Relaxed crystal structures

Re2C (R3m), relaxed in r2SCAN:
{"group": "R3m", "cell": {"a": 2.839, "c": 14.932}, "sites": [["Re", "3a", 0, 0, 0.2389], ["Re", "3a", 0, 0, 0.4261], ["C", "3a", 0, 0, 0.0023]]}
